Relaxed surfaces of O3RaTi (Pm-3m)

Miller indices refer to the conventional cell with roughly a = 4.1 Å. A slab's termination, or an adsorbate's site, needn't be the most stable one. Unless it was free, the lattice is the bulk crystal's, which may come from another functional.

A (100) slab with RaO beyond the crystal's formula (O10Ra4Ti3), relaxed in r2SCAN+rVV10:
17
Lattice="4.0381 0 0 0 4.0381 0 0 0 28.0342" pbc="T T F"
Ra 0 0 7.99
O 2.019 2.019 8.036
O 2.019 0 9.924
O 0 2.019 9.924
Ti 2.019 2.019 9.924
Ra 0 0 12.01
O 2.019 2.019 12.007
O 2.019 0 14.017
O 0 2.019 14.017
Ti 2.019 2.019 14.017
Ra 0 0 16.024
O 2.019 2.019 16.027
O 2.019 0 18.11
O 0 2.019 18.11
Ti 2.019 2.019 18.11
Ra 0 0 20.044
O 2.019 2.019 19.998

A (100) slab with O2 beyond the crystal's formula (O20Ra6Ti6, net moment 4 μB), relaxed in r2SCAN+rVV10:
32
Lattice="5.7107 0 0 0 5.7107 0 0 0 28.0342" pbc="T T F"
Ra 2.855 2.855 7.617
O 2.855 0 7.837
O 0 2.855 7.837
Ti 2.855 0 9.545
Ti 0 2.855 9.545
O 1.469 1.469 9.82
O 4.242 1.469 9.82
O 1.469 4.242 9.82
O 4.242 4.242 9.82
Ra 0 0 11.819
Ra 2.855 2.855 11.897
O 2.855 0 12.099
O 0 2.855 12.099
Ti 2.855 0 14.017
O 1.427 1.427 14.017
O 4.284 1.427 14.017
Ti 0 2.855 14.017
O 1.427 4.284 14.017
O 4.284 4.284 14.017
O 2.855 0 15.936
O 0 2.855 15.936
Ra 2.855 2.855 16.138
Ra 0 0 16.215
O 1.469 1.469 18.214
O 4.242 1.469 18.214
O 1.469 4.242 18.214
O 4.242 4.242 18.214
Ti 2.855 0 18.489
Ti 0 2.855 18.489
O 2.855 0 20.197
O 0 2.855 20.197
Ra 2.855 2.855 20.417

A (100) slab with Ra2 beyond the crystal's formula (O18Ra8Ti6), relaxed in r2SCAN+rVV10:
32
Lattice="5.7107 0 0 0 5.7107 0 0 0 28.0342" pbc="T T F"
Ra 0 0 7.902
Ra 2.855 2.855 7.902
O 0 2.855 7.998
O 1.462 1.393 9.836
O 4.248 1.393 9.836
O 1.462 4.318 9.836
O 4.248 4.318 9.836
Ti 0 2.855 9.863
Ti 2.855 0 10.109
Ra 0 0 11.998
O 2.855 0 11.961
O 0 2.855 11.954
Ra 2.855 2.855 11.998
Ti 2.855 0 14.017
O 1.436 1.419 14.017
O 4.274 1.419 14.017
Ti 0 2.855 14.017
O 1.436 4.292 14.017
O 4.274 4.292 14.017
Ra 0 0 16.037
Ra 2.855 2.855 16.037
O 2.855 0 16.074
O 0 2.855 16.08
Ti 2.855 0 17.925
O 1.462 1.393 18.198
O 4.248 1.393 18.198
Ti 0 2.855 18.171
O 1.462 4.318 18.198
O 4.248 4.318 18.198
O 0 2.855 20.037
Ra 0 0 20.132
Ra 2.855 2.855 20.132

A (100) slab with Ra4O2 beyond the crystal's formula (O14Ra8Ti4, net moment 2.4 μB), relaxed in r2SCAN+rVV10:
26
Lattice="4.0381 0 0 0 8.0762 0 0 0 28.0342" pbc="T T F"
Ra 0 4.077 7.812
Ra 0 8.037 7.812
O 2.019 4.271 9.417
O 2.019 7.843 9.417
O 0 6.057 9.724
Ti 2.019 6.057 9.988
O 2.019 6.057 11.806
Ra 0 0.066 11.925
Ra 0 3.972 11.925
O 2.019 2.019 12.181
O 0 6.057 13.868
O 2.019 0 14.017
Ti 2.019 2.019 13.967
O 2.019 4.038 14.017
Ti 2.019 6.057 14.067
O 0 2.019 14.166
O 2.019 6.057 15.853
Ra 0 4.105 16.109
Ra 0 8.01 16.109
O 2.019 2.019 16.228
Ti 2.019 2.019 18.047
O 0 2.019 18.31
O 2.019 0.233 18.617
O 2.019 3.805 18.617
Ra 0 0.039 20.222
Ra 0 3.999 20.222
